Relaxed surfaces of SrAuSn3 (I4mm)

Miller indices refer to the conventional cell with roughly a = 5.0 Å, c = 10.9 Å. A slab's termination, or an adsorbate's site, needn't be the most stable one. Unless it was free, the lattice is the bulk crystal's, which may come from another functional.

A (112) slab (5 Au, 15 Sn and 5 Sr atoms), relaxed in r2SCAN with the first 7 atoms held:
25
Lattice="6.5953 0 0 0 7.0632 0 0 0 28.7669" pbc="T T F"
Sn 3.745 3.532 12.119
Au 6.184 0 13.665
Sn 4.208 1.766 14.503
Sr 0.932 3.532 14.517
Sn 4.208 5.297 14.503
Sn 1.854 0 15.102
Au 4.293 3.532 16.648
Sn 1.325 2.012 8.281
Sn 1.325 5.051 8.281
Au 3.166 0 8.415
Sr 4.558 3.532 8.832
Sn 5.768 0 8.923
Au 1.467 3.532 10.683
Sr 2.803 0 11.549
Sn 6.146 1.705 11.468
Sn 6.146 5.358 11.468
Sr 5.63 0 17.443
Sn 2.289 1.778 17.478
Sn 2.289 5.285 17.478
Sn 6.532 3.532 18.175
Au 2.773 0 19.562
Sr 3.793 3.532 20.21
Sn 0.676 1.74 20.54
Sn 0.676 5.323 20.54
Sn 5.005 0 21.069

A (112) slab (10 Au, 30 Sn and 10 Sr atoms), relaxed in r2SCAN with the first 22 atoms held:
50
Lattice="6.5953 0 0 0 14.1265 0 0 0 30.3132" pbc="T T F"
Sn 3.745 3.532 12.119
Sn 3.745 10.595 12.119
Au 6.184 0 13.665
Au 6.184 7.063 13.665
Sn 4.208 1.766 14.503
Sr 0.932 3.532 14.517
Sn 4.208 5.297 14.503
Sn 4.208 8.829 14.503
Sr 0.932 10.595 14.517
Sn 4.208 12.361 14.503
Sn 1.854 0 15.102
Sn 1.854 7.063 15.102
Au 4.293 3.532 16.648
Au 4.293 10.595 16.648
Sr 5.636 0 17.5
Sn 2.317 1.766 17.486
Sn 2.317 5.297 17.486
Sr 5.636 7.063 17.5
Sn 2.317 8.829 17.486
Sn 2.317 12.361 17.486
Sn 6.558 3.532 18.084
Sn 6.558 10.595 18.084
Sn 1.222 2.044 8.307
Sn 1.229 12.064 8.273
Sn 1.379 9.036 8.439
Au 3.052 14.119 8.442
Sn 1.364 5.075 8.458
Sr 4.503 3.389 8.826
Sn 5.644 7.067 8.798
Sr 4.506 10.721 8.822
Sn 5.685 14.109 8.9
Au 1.426 3.468 10.791
Au 1.438 10.651 10.763
Sn 6.14 5.404 11.397
Sr 2.816 7.065 11.433
Sn 6.144 8.725 11.392
Sn 6.091 1.673 11.476
Sn 6.1 12.443 11.471
Sr 2.74 -0.001 11.567
Au 2.816 0.034 19.561
Au 2.818 7.025 19.562
Sr 3.847 3.526 20.204
Sr 3.914 10.607 20.237
Sn 0.553 8.46 20.402
Sn 0.55 12.731 20.409
Sn 0.662 1.875 20.545
Sn 0.663 5.179 20.544
Sn 4.901 6.87 21.249
Sn 4.893 0.191 21.257
Au 1.207 10.593 21.79

A (213) slab (6 Au, 18 Sn and 6 Sr atoms), relaxed in r2SCAN with the first 12 atoms held:
30
Lattice="6.5953 0 0 1.8911 11.0067 0 0 0 26.7472" pbc="T T F"
Sr 4.714 9.388 11.391
Au 1.48 2.012 11.528
Sn 6.099 0.085 11.856
Sn 6.099 3.485 12.813
Sn 3.745 1.623 12.911
Sr 2.823 5.181 13.305
Au 8.075 8.811 13.442
Sn 6.099 6.884 13.77
Sn 6.099 10.284 14.727
Sn 3.745 8.422 14.825
Sr 0.932 0.973 15.219
Au 6.184 4.603 15.356
Sn 3.165 8.468 8.22
Au 4.876 10.618 8.573
Sn 1.038 1.398 8.802
Sn 7.467 10.153 8.854
Sr 4.436 2.571 9.692
Sn 1.362 4.278 9.748
Au 3.242 6.286 9.996
Sn 7.838 7.884 10.823
Sn 5.687 5.783 10.869
Sn 4.124 2.748 15.642
Sn 1.905 4.332 16.816
Sn 4.282 6.18 16.894
Sr 7.641 7.984 16.864
Au 4.71 0.447 17.168
Sn 4.5 9.433 17.619
Sr 5.782 3.2 18.513
Sn 2.577 1.901 18.584
Sn 2.24 10.962 18.667

A (100) slab (6 Au, 18 Sn and 6 Sr atoms), relaxed in r2SCAN:
30
Lattice="4.9945 0 0 0 11.1401 0 0 0 27.8862" pbc="T T F"
Sn 2.497 8.49 7.486
Sn 0 6.799 7.572
Sn 2.497 2.92 7.904
Sr 0 11.082 8.12
Au 0 4.184 8.185
Sr 2.497 5.654 10.189
Sn 0 8.272 10.166
Au 2.497 9.486 10.156
Sn 2.497 1.036 10.28
Sn 0 2.659 10.365
Sn 0 6.622 12.696
Sn 2.497 8.262 12.662
Sr 0 11.024 12.714
Sn 2.497 2.752 12.754
Au 0 3.967 12.772
Sn 0 8.322 15.132
Au 2.497 9.538 15.114
Sn 2.497 1.052 15.19
Sn 0 2.692 15.224
Sr 2.497 5.454 15.172
Sn 2.497 8.229 17.521
Sn 0 6.606 17.606
Sr 0 0.084 17.697
Sn 2.497 2.702 17.72
Au 0 3.916 17.73
Au 2.497 9.754 19.701
Sr 2.497 5.512 19.766
Sn 0 8.49 19.982
Sn 2.497 1.229 20.314
Sn 0 2.92 20.4

A (110) slab (8 Au, 24 Sn and 8 Sr atoms), relaxed in r2SCAN with the first 14 atoms held:
40
Lattice="7.0632 0 0 0 11.1401 0 0 0 29.5265" pbc="T T F"
Sn 1.766 2.799 12.997
Sn 5.297 2.799 12.997
Sn 1.766 8.369 12.997
Sn 5.297 8.369 12.997
Au 3.532 1.579 14.763
Sn 0 4.466 14.763
Sr 3.532 5.558 14.763
Au 0 7.149 14.763
Sn 3.532 10.037 14.763
Sr 0 11.128 14.763
Sn 1.766 2.799 16.529
Sn 5.297 2.799 16.529
Sn 1.766 8.369 16.529
Sn 5.297 8.369 16.529
Sn 3.532 9.864 7.736
Sr 0 0.099 8.234
Au 3.532 1.254 8.536
Sn 1.578 3.009 9.361
Sn 5.485 3.009 9.361
Sn 1.756 8.261 9.454
Sn 5.307 8.261 9.454
Sn 3.532 4.454 11.117
Au 0 1.591 11.274
Sr 0 5.652 11.259
Au 3.532 7.127 11.302
Sn 0 10.029 11.273
Sr 3.532 0.016 11.384
Sr 0 5.586 18.143
Au 0 1.557 18.224
Sr 3.532 0.082 18.268
Sn 3.532 4.459 18.253
Au 3.532 7.161 18.253
Sn 0 10.024 18.41
Sn 1.776 2.691 20.073
Sn 5.288 2.691 20.073
Sn 1.954 8.579 20.165
Sn 5.11 8.579 20.165
Au 0 6.824 20.991
Sr 3.532 5.669 21.293
Sn 0 4.294 21.79
